Relaxed surfaces of Te2SeO7 (Pmn21)

Miller indices refer to the conventional cell with roughly a = 8.3 Å, b = 7.5 Å, c = 4.7 Å. A slab's termination, or an adsorbate's site, needn't be the most stable one. Unless it was free, the lattice is the bulk crystal's, which may come from another functional.

A (010) slab (42 O, 6 Se and 12 Te atoms), relaxed in r2SCAN+rVV10 with the first 26 atoms held:
60
Lattice="4.7693 0 0 0 8.5875 0 0 0 38.7015" pbc="T T F"
O 1.211 2.946 15.166
O 1.211 5.642 15.166
Se 0.289 4.294 15.4
Se 2.674 0 15.976
O 3.596 1.348 16.21
O 3.596 7.24 16.21
O 4.513 4.294 16.921
O 1.477 0 17.092
Te 4.72 1.761 18.1
Te 4.72 6.826 18.1
O 4.133 0 18.606
O 3.083 2.435 18.749
O 3.083 6.153 18.749
O 0.698 1.859 19.952
O 0.698 6.728 19.952
O 1.748 4.294 20.095
Te 2.335 2.532 20.602
Te 2.335 6.055 20.602
O 3.862 4.294 21.609
O 2.128 0 21.78
O 1.211 2.946 22.491
O 1.211 5.642 22.491
Se 0.289 4.294 22.725
Se 2.674 0 23.302
O 3.596 1.348 23.536
O 3.596 7.24 23.536
O 1.867 0 7.263
Se 2.588 0 8.675
O 3.548 1.348 8.934
O 3.548 7.239 8.934
O 1.485 0 9.968
Te 4.736 1.73 10.734
Te 4.736 6.858 10.734
O 4.094 0 11.31
O 3.126 2.509 11.401
O 3.126 6.079 11.401
O 0.732 1.813 12.59
O 0.732 6.775 12.59
O 1.717 4.294 12.758
Te 2.358 2.531 13.257
Te 2.358 6.057 13.257
O 3.852 4.294 14.268
O 2.117 0 14.448
O 4.501 4.294 24.254
O 1.467 0 24.434
Te 4.743 1.763 25.444
Te 4.743 6.825 25.444
O 4.102 0 25.943
O 3.116 2.481 26.112
O 3.116 6.106 26.112
O 0.742 1.785 27.301
O 0.742 6.802 27.301
O 1.71 4.294 27.391
Te 2.351 2.564 27.967
Te 2.351 6.024 27.967
O 3.869 4.294 28.733
O 1.164 2.946 29.767
O 1.164 5.642 29.767
Se 0.203 4.294 30.027
O 4.251 4.294 31.438

A (010) slab (14 O, 2 Se and 4 Te atoms), relaxed in RPBE:
20
Lattice="4.7693 0 0 0 8.5875 0 0 0 24.2238" pbc="T T F"
O 2.003 0 7.131
Se 2.638 0 8.61
O 3.577 1.396 8.925
O 3.577 7.191 8.925
O 1.453 0 9.875
Te 4.764 1.74 10.803
Te 4.764 6.847 10.803
O 4.056 0 11.369
O 3.194 2.598 11.526
O 3.194 5.99 11.526
O 0.81 1.696 12.698
O 0.81 6.891 12.698
O 1.671 4.294 12.855
Te 2.379 2.554 13.421
Te 2.379 6.034 13.421
O 3.837 4.294 14.349
O 1.193 2.898 15.298
O 1.193 5.69 15.298
Se 0.254 4.294 15.613
O 4.387 4.294 17.093

A (010) slab with H added as an adsorbate (1 H, 28 O, 4 Se and 8 Te atoms, net moment 1 μB), relaxed in RPBE with the first 30 atoms held:
41
Lattice="-9.5386 0 0 -4.7693 -8.5875 0 0 0 24.2238" pbc="T T F"
O -7.536 0 5.881
O -2.767 0 5.881
Se -6.9 0 7.36
Se -2.131 0 7.36
O -10.731 -7.191 7.675
O -5.961 -7.191 7.675
O -5.961 -1.396 7.675
O -1.192 -1.396 7.675
O -8.086 0 8.625
O -3.317 0 8.625
Te -9.544 -6.847 9.553
Te -4.775 -6.847 9.553
Te -9.544 -1.74 9.553
Te -4.775 -1.74 9.553
O -5.483 0 10.119
O -0.713 0 10.119
O -11.114 -5.99 10.276
O -6.344 -5.99 10.276
O -6.344 -2.598 10.276
O -1.575 -2.598 10.276
O -8.729 -6.891 11.448
O -3.96 -6.891 11.448
O -8.729 -1.696 11.448
O -3.96 -1.696 11.448
O -7.867 -4.294 11.605
O -3.098 -4.294 11.605
Te -11.928 -6.034 12.171
Te -7.159 -6.034 12.171
Te -7.159 -2.554 12.171
Te -2.39 -2.554 12.171
O -10.451 -4.301 13.084
O -5.71 -4.29 13.172
O -3.516 -5.708 13.98
O -8.375 -2.875 14.045
O -3.538 -2.901 14.042
O -8.332 -5.673 14.074
Se -9.289 -4.283 14.356
Se -4.516 -4.271 14.426
O -9.936 -4.281 15.836
O -5.716 -3.37 15.771
H -5.13 -3.136 16.52

A (010) slab with H added as an adsorbate (1 H, 28 O, 4 Se and 8 Te atoms, net moment 1 μB), relaxed in RPBE with the first 30 atoms held:
41
Lattice="-9.5386 0 0 -4.7693 -8.5875 0 0 0 24.2238" pbc="T T F"
O -7.536 0 5.881
O -2.767 0 5.881
Se -6.9 0 7.36
Se -2.131 0 7.36
O -10.731 -7.191 7.675
O -5.961 -7.191 7.675
O -5.961 -1.396 7.675
O -1.192 -1.396 7.675
O -8.086 0 8.625
O -3.317 0 8.625
Te -9.544 -6.847 9.553
Te -4.775 -6.847 9.553
Te -9.544 -1.74 9.553
Te -4.775 -1.74 9.553
O -5.483 0 10.119
O -0.713 0 10.119
O -11.114 -5.99 10.276
O -6.344 -5.99 10.276
O -6.344 -2.598 10.276
O -1.575 -2.598 10.276
O -8.729 -6.891 11.448
O -3.96 -6.891 11.448
O -8.729 -1.696 11.448
O -3.96 -1.696 11.448
O -7.867 -4.294 11.605
O -3.098 -4.294 11.605
Te -11.928 -6.034 12.171
Te -7.159 -6.034 12.171
Te -7.159 -2.554 12.171
Te -2.39 -2.554 12.171
O -10.489 -4.32 13.138
O -5.724 -4.145 13.176
O -3.496 -5.908 14.021
O -3.541 -2.714 14.046
O -8.318 -5.682 14.063
O -8.407 -2.886 14.077
Se -9.292 -4.304 14.377
Se -4.755 -3.829 14.608
H -12.384 -5.955 14.751
O -5.679 -3.015 15.713
O -9.945 -4.38 15.855

A (010) slab (28 O, 4 Se and 8 Te atoms), relaxed in RPBE with the first 30 atoms held:
40
Lattice="-9.5386 0 0 -4.7693 -8.5875 0 0 0 24.2238" pbc="T T F"
O -7.536 0 5.881
O -2.767 0 5.881
Se -6.9 0 7.36
Se -2.131 0 7.36
O -10.731 -7.191 7.675
O -5.961 -7.191 7.675
O -5.961 -1.396 7.675
O -1.192 -1.396 7.675
O -8.086 0 8.625
O -3.317 0 8.625
Te -9.544 -6.847 9.553
Te -4.775 -6.847 9.553
Te -9.544 -1.74 9.553
Te -4.775 -1.74 9.553
O -5.483 0 10.119
O -0.713 0 10.119
O -11.114 -5.99 10.276
O -6.344 -5.99 10.276
O -6.344 -2.598 10.276
O -1.575 -2.598 10.276
O -8.729 -6.891 11.448
O -3.96 -6.891 11.448
O -8.729 -1.696 11.448
O -3.96 -1.696 11.448
O -7.867 -4.294 11.605
O -3.098 -4.294 11.605
Te -11.928 -6.034 12.171
Te -7.159 -6.034 12.171
Te -7.159 -2.554 12.171
Te -2.39 -2.554 12.171
O -10.467 -4.291 13.111
O -5.692 -4.289 13.091
O -8.339 -5.69 14.049
O -3.569 -2.891 14.047
O -3.576 -5.684 14.057
O -8.334 -2.899 14.052
Se -9.276 -4.293 14.37
Se -4.514 -4.284 14.362
O -5.158 -4.266 15.837
O -9.893 -4.293 15.857
